Relaxed structures from a DFT study of an O vacancy holding one H in amorphous In-Ga oxide (In:Ga = 1:5)

They can include metastable forms and reference structures, such as a clean host or a free molecule. Learned potentials proposed many of the starting structures, and made any amorphous part.

A periodic cell (Ga60HIn12O107, charge +1), relaxed in r2SCAN:
180
Lattice="12.9607 0 0 0 12.9607 0 0 0 12.9607" pbc="T T T"
Ga 2.277 8.523 0.011
O 4.944 11.805 0.1
O 12.882 2.314 0.232
Ga 5.507 0.961 0.333
O 3.313 4.971 0.269
Ga 11.96 3.926 0.454
O 10.616 9.831 0.484
Ga 4.578 6.254 0.809
O 10.855 6.789 0.943
O 7.852 10.766 0.892
Ga 3.139 12.274 0.869
O 5.239 2.901 0.99
Ga 8.605 12.653 0.982
O 0.558 4.979 1.061
O 7.91 7.312 1.129
Ga 11.573 11.844 1.095
Ga 9.354 2.968 1.241
O 3.502 7.677 1.204
O 7.903 4.092 1.303
O 5.564 9.373 1.298
O 1.074 8.097 1.407
In 12.071 8.57 1.424
Ga 6.138 11.193 1.54
O 2.35 2.669 1.572
O 2.681 10.552 1.644
O 4.301 0.558 1.737
O 6.863 0.031 1.791
Ga 0.584 1.523 1.803
O 8.952 1.375 1.945
O 12.675 10.588 1.867
O 1.643 12.92 1.863
O 10.74 4.056 2.002
O 5.824 5.689 2.064
O 12.015 0.444 2.185
O 9.957 11.799 2.153
Ga 6.232 3.887 2.25
Ga 1.568 4.165 2.338
In 9.303 9.771 2.261
Ga 10.308 5.867 2.438
Ga 4.107 9.549 2.379
Ga 3.755 2.104 2.574
Ga 1.185 11.289 2.637
Ga 2.095 7.335 2.788
Ga 7.257 7.152 2.879
O 2.607 5.515 3.047
O 0.379 2.952 3.124
O 5.018 11.121 3.079
O 10.914 8.537 3.178
Ga 7.512 1.043 3.285
O 7.729 9.012 3.329
O 8.784 6.133 3.525
O 6.948 2.81 3.634
O 4.524 3.506 3.59
O 3.343 8.497 3.633
O 11.639 5.791 3.702
In 10.754 0.128 3.778
O 3.363 1.087 4.138
O 0.808 7.446 4.115
Ga 4.566 12.535 4.207
In 11.785 3.696 4.259
O 5.995 7.263 4.26
O 8.861 0.624 4.426
O 0.83 11.311 4.431
Ga 3.693 4.98 4.512
Ga 11.817 7.493 4.494
O 6.212 0.325 4.68
O 9.844 3.833 5.007
Ga 7.101 9.393 5.037
O 10.809 11.393 5.072
O 11.394 1.608 5.192
Ga 5.997 3.075 5.248
Ga 9.431 5.583 5.259
Ga 4.119 8.198 5.299
Ga 12.379 10.51 5.429
Ga 3.09 2.132 5.65
O 2.512 3.887 5.565
O 5.413 4.859 5.609
O 3.445 6.469 5.639
O 7.879 10.942 5.635
O 3.73 11.752 5.607
O 5.38 9.473 5.727
Ga 6.645 6.585 5.823
O 12.507 8.717 5.838
O 10.656 6.802 5.912
Ga 1.362 7.81 5.854
In 9.215 1.964 5.979
O 7.894 8.018 6.005
O 12.746 3.801 6.196
In 1.831 12.151 6.203
Ga 6.998 12.495 6.2
O 4.777 2.22 6.421
O 2.699 8.922 6.367
O 7.358 2.777 6.545
O 7.997 5.499 6.46
Ga 9.56 11.461 6.509
O 2.044 1.184 6.776
Ga 12.023 2.258 6.846
O 0.673 6.401 6.844
O 8.577 0.083 6.977
Ga 1.325 4.632 6.958
O 0.132 11.221 6.973
Ga 4.46 5.567 7.214
O 9.895 9.66 7.238
O 5.555 7.046 7.269
In 4.304 10.541 7.266
O 10.367 2.451 7.649
Ga 8.702 8.344 7.581
O 5.82 12.115 7.608
Ga 7.488 4.218 7.688
In 11.751 7.035 7.67
O 12.813 1.086 7.986
O 10.739 11.819 8
O 2.946 5.088 8.069
O 2.496 11.241 8.13
Ga 5.011 2.556 8.239
O 5.702 4.312 8.296
Ga 0.913 10.398 8.447
Ga 1.559 1.692 8.555
O 1.01 3.566 8.6
O 9.738 7.198 8.627
O 12.437 9.017 8.682
O 7.41 9.07 8.724
Ga 10.904 10.134 8.719
Ga 5.878 7.926 8.925
O 4.579 9.319 8.923
Ga 11.929 12.8 8.92
O 8.805 4.351 8.984
O 3.366 2.339 9.057
Ga 6.139 12.714 9.319
O 6.126 1.627 9.378
Ga 9.967 2.863 9.38
O 12.493 6.124 9.43
Ga 2.79 4.089 9.633
Ga 8.765 6.079 9.737
O 6.982 6.504 9.711
O 0.007 11.453 9.763
O 4.471 6.942 9.85
Ga 3.226 8.369 9.851
O 7.71 11.952 10.02
O 1.549 0.754 10.147
Ga 12.79 4.403 10.114
O 10.81 0.482 10.186
O 11.579 3.046 10.202
O 8.677 1.882 10.265
In 0.489 7.87 10.305
Ga 7.873 10.029 10.264
O 9.928 10.345 10.26
O 4.587 12.261 10.285
Ga 5.567 5.581 10.632
Ga 9.055 0.078 10.7
Ga 3.214 0.526 10.833
O 4.254 4.245 10.818
Ga 7.032 2.438 10.913
O 1.522 4.328 10.988
O 6.226 9.857 11.219
O 6.818 4.206 11.354
H 1.9 9.918 11.439
O 9.305 5.897 11.491
O 11.596 8.037 11.492
O 8.502 8.704 11.524
Ga 4.676 10.789 11.475
Ga 0.73 11.785 11.469
O 3.45 9.353 11.609
Ga 10.23 9.28 11.742
O 0.986 9.864 11.82
In 11.443 1.399 11.94
O 12.19 5.091 11.921
O 1.685 7.099 11.893
O 4.028 1.625 12.071
Ga 10.962 6.41 12.089
O 2.465 12.193 12.065
O 6.9 1.126 12.166
O 5.812 6.56 12.357
Ga 4.064 3.416 12.515
Ga 1.55 5.387 12.51
O 12.351 12.459 12.49
O 9.613 12.899 12.452
O 10.331 3.019 12.671
In 7.69 5.548 12.827
In 6.868 8.655 12.828

A periodic cell (Ga60HIn12O107, charge +1), relaxed in HSE06:
180
Lattice="12.9607 0 0 0 12.9607 0 0 0 12.9607" pbc="T T T"
O 4.922 11.804 0.105
O 12.841 2.287 0.241
O 3.311 4.948 0.247
Ga 5.497 0.988 0.32
Ga 11.941 3.913 0.424
O 10.627 9.812 0.507
Ga 4.568 6.228 0.811
O 5.248 2.907 0.936
O 10.874 6.811 0.946
O 7.861 10.802 0.931
Ga 3.127 12.284 0.88
O 0.552 4.954 1.019
Ga 8.608 12.661 0.994
O 7.882 7.289 1.122
Ga 9.339 2.975 1.239
O 3.503 7.659 1.182
Ga 11.595 11.848 1.152
O 7.878 4.079 1.302
O 5.565 9.395 1.295
O 1.079 8.097 1.4
In 12.085 8.579 1.451
Ga 6.137 11.219 1.531
O 2.308 2.657 1.6
O 4.287 0.58 1.708
O 2.688 10.584 1.69
O 6.853 0.061 1.784
Ga 0.57 1.532 1.816
O 8.95 1.381 1.945
O 12.693 10.588 1.9
O 1.633 12.931 1.879
O 10.726 4.077 1.961
O 5.8 5.671 2.061
O 12.027 0.436 2.235
Ga 6.191 3.874 2.244
O 9.971 11.807 2.167
Ga 1.539 4.172 2.325
In 9.313 9.79 2.263
Ga 10.338 5.873 2.43
Ga 4.117 9.579 2.385
Ga 3.718 2.087 2.578
Ga 1.194 11.308 2.669
Ga 2.098 7.343 2.783
Ga 7.297 7.155 2.886
O 2.571 5.517 3.042
O 0.343 2.976 3.116
O 5.031 11.14 3.077
O 10.922 8.544 3.183
Ga 7.513 1.045 3.286
O 7.768 9.01 3.339
O 4.496 3.513 3.526
O 8.819 6.14 3.517
O 6.91 2.795 3.629
O 3.37 8.484 3.608
O 11.652 5.792 3.704
In 10.756 0.134 3.808
O 3.392 1.076 4.148
O 0.808 7.478 4.105
Ga 4.59 12.528 4.235
In 11.793 3.708 4.283
O 6.042 7.256 4.252
O 8.87 0.653 4.422
Ga 3.691 4.964 4.479
Ga 11.818 7.501 4.494
O 0.846 11.324 4.459
O 6.239 0.295 4.694
O 9.858 3.838 5.005
Ga 7.12 9.383 5.041
O 10.824 11.406 5.095
O 11.392 1.613 5.208
Ga 9.446 5.588 5.249
Ga 6.03 3.075 5.263
Ga 4.116 8.191 5.284
Ga 12.394 10.53 5.449
O 2.532 3.88 5.566
O 5.419 4.839 5.578
O 3.482 6.453 5.603
O 3.741 11.742 5.622
Ga 3.108 2.127 5.654
O 5.387 9.453 5.714
O 7.894 10.927 5.654
Ga 6.658 6.591 5.825
Ga 1.34 7.832 5.848
O 12.507 8.734 5.833
O 10.674 6.797 5.912
In 9.231 1.965 5.983
O 7.898 8.023 6.034
O 12.76 3.795 6.19
In 1.852 12.142 6.227
Ga 7.018 12.477 6.216
O 2.705 8.902 6.344
O 4.802 2.206 6.402
O 8.003 5.492 6.431
O 7.386 2.782 6.547
Ga 9.578 11.457 6.529
O 2.049 1.175 6.762
O 0.662 6.411 6.821
Ga 12.027 2.264 6.855
Ga 1.331 4.648 6.946
O 8.598 0.076 6.967
O 0.15 11.234 6.989
Ga 4.461 5.551 7.17
O 5.562 7.022 7.267
O 9.891 9.669 7.271
In 4.32 10.524 7.258
O 10.37 2.465 7.645
Ga 8.7 8.356 7.607
O 5.835 12.094 7.618
Ga 7.5 4.231 7.677
In 11.748 7.035 7.669
O 12.819 1.1 7.995
O 2.942 5.134 8.048
O 10.765 11.816 8.02
O 2.507 11.2 8.122
Ga 5.026 2.559 8.218
O 5.711 4.307 8.255
Ga 1.577 1.719 8.534
Ga 0.908 10.413 8.47
O 1.008 3.588 8.577
O 9.733 7.186 8.623
O 12.441 9.032 8.691
Ga 10.905 10.139 8.746
O 7.41 9.055 8.759
Ga 5.874 7.911 8.918
O 4.58 9.302 8.901
Ga 11.943 12.815 8.939
O 3.367 2.409 8.979
O 8.805 4.358 8.981
Ga 6.121 12.702 9.332
O 6.109 1.614 9.369
Ga 9.964 2.871 9.375
O 12.496 6.128 9.41
Ga 2.788 4.119 9.598
Ga 8.762 6.077 9.746
O 6.98 6.493 9.707
Ga 3.227 8.376 9.845
O 0.027 11.473 9.791
O 4.477 6.96 9.87
O 7.699 11.946 10.031
O 1.591 0.784 10.106
Ga 12.78 4.404 10.099
O 10.806 0.477 10.201
O 8.666 1.882 10.238
O 11.569 3.054 10.189
In 0.482 7.854 10.294
Ga 7.863 10.027 10.292
O 9.922 10.33 10.277
O 4.575 12.242 10.3
Ga 5.567 5.591 10.633
Ga 9.037 0.087 10.697
O 4.25 4.264 10.791
Ga 3.195 0.492 10.856
Ga 7.025 2.433 10.894
O 1.515 4.339 10.955
O 6.215 9.846 11.243
O 6.809 4.197 11.344
O 9.284 5.917 11.506
O 11.574 8.03 11.464
H 1.896 9.897 11.463
Ga 4.673 10.778 11.496
Ga 0.696 11.73 11.526
O 8.489 8.737 11.573
O 3.429 9.359 11.605
Ga 10.227 9.278 11.765
O 0.983 9.841 11.839
O 12.155 5.083 11.902
O 1.665 7.078 11.88
In 11.403 1.37 11.966
O 4.018 1.628 12.046
O 6.874 1.119 12.133
Ga 10.952 6.417 12.097
O 2.42 12.2 12.088
O 5.81 6.543 12.363
O 9.582 12.922 12.448
Ga 4.085 3.418 12.469
Ga 1.56 5.365 12.489
O 12.318 12.433 12.52
O 10.31 2.998 12.665
In 7.674 5.524 12.832
In 6.835 8.62 12.834
Ga 2.279 8.476 12.955
